Relaxed structures from a DFT study of the reaction N2H4* → 2 NH2* on Mo(110) precovered with 10.7 O per nm²

They can include metastable forms and reference structures, such as a clean host or a free molecule. Learned potentials proposed many of the starting structures, and made any amorphous part.

A slab (Mo64O12), relaxed in rev-vdW-DF2 with the first 32 atoms held:
76
Lattice="10.9074 0 0 -3.6358 10.2836 0 0 0 22.5" pbc="T T F"
Mo 0 0 6
Mo 2.727 0 6
Mo 5.454 0 6
Mo 8.181 0 6
Mo -0.909 2.571 6
Mo 1.818 2.571 6
Mo 4.545 2.571 6
Mo 7.272 2.571 6
Mo -1.818 5.142 6
Mo 0.909 5.142 6
Mo 3.636 5.142 6
Mo 6.363 5.142 6
Mo -2.727 7.713 6
Mo 0 7.713 6
Mo 2.727 7.713 6
Mo 5.454 7.713 6
Mo 0.909 1.285 8.226
Mo 3.636 1.285 8.226
Mo 6.363 1.285 8.226
Mo 9.089 1.285 8.226
Mo 0 3.856 8.226
Mo 2.727 3.856 8.226
Mo 5.454 3.856 8.226
Mo 8.181 3.856 8.226
Mo -0.909 6.427 8.226
Mo 1.818 6.427 8.226
Mo 4.545 6.427 8.226
Mo 7.272 6.427 8.226
Mo -1.818 8.998 8.226
Mo 0.909 8.998 8.226
Mo 3.636 8.998 8.226
Mo 6.363 8.998 8.226
Mo 2.736 0.012 10.415
Mo -2.726 7.713 10.434
Mo -0.862 2.541 10.492
Mo 7.307 2.528 10.487
Mo 1.84 2.59 10.457
Mo 4.557 2.556 10.461
Mo -1.802 5.143 10.487
Mo 0.925 5.144 10.475
Mo 3.628 5.143 10.479
Mo 6.358 5.107 10.454
Mo -0.007 7.723 10.499
Mo 2.751 7.693 10.47
Mo 5.47 7.678 10.478
Mo 4.611 10.233 10.5
Mo -3.582 10.262 10.457
Mo 1.841 10.257 10.464
Mo 3.8 1.304 12.64
Mo 0.908 9.062 12.582
Mo 9.374 1.076 12.742
Mo 6.524 1.232 12.663
Mo 1.162 1.404 12.661
Mo 8.241 3.693 12.662
Mo 5.508 3.761 12.721
Mo 0.007 3.881 12.742
Mo 2.815 3.862 12.732
Mo 7.251 6.127 12.706
Mo 4.561 6.319 12.736
Mo 1.791 6.449 12.744
Mo -0.982 6.484 12.654
Mo 6.406 8.699 12.688
Mo -1.8 9.151 12.667
Mo 3.673 8.955 12.761
O -2.487 7.51 13.694
O -3.556 10.247 13.694
O 7.82 0.31 13.873
O 4.117 2.814 13.914
O 6.863 2.82 13.875
O 9.557 2.824 13.864
O 1.381 2.946 13.917
O 3.102 5.502 13.933
O 0.278 5.58 13.872
O 5.001 7.969 13.924
O 2.14 8.164 13.863
O 5.902 5.373 13.95
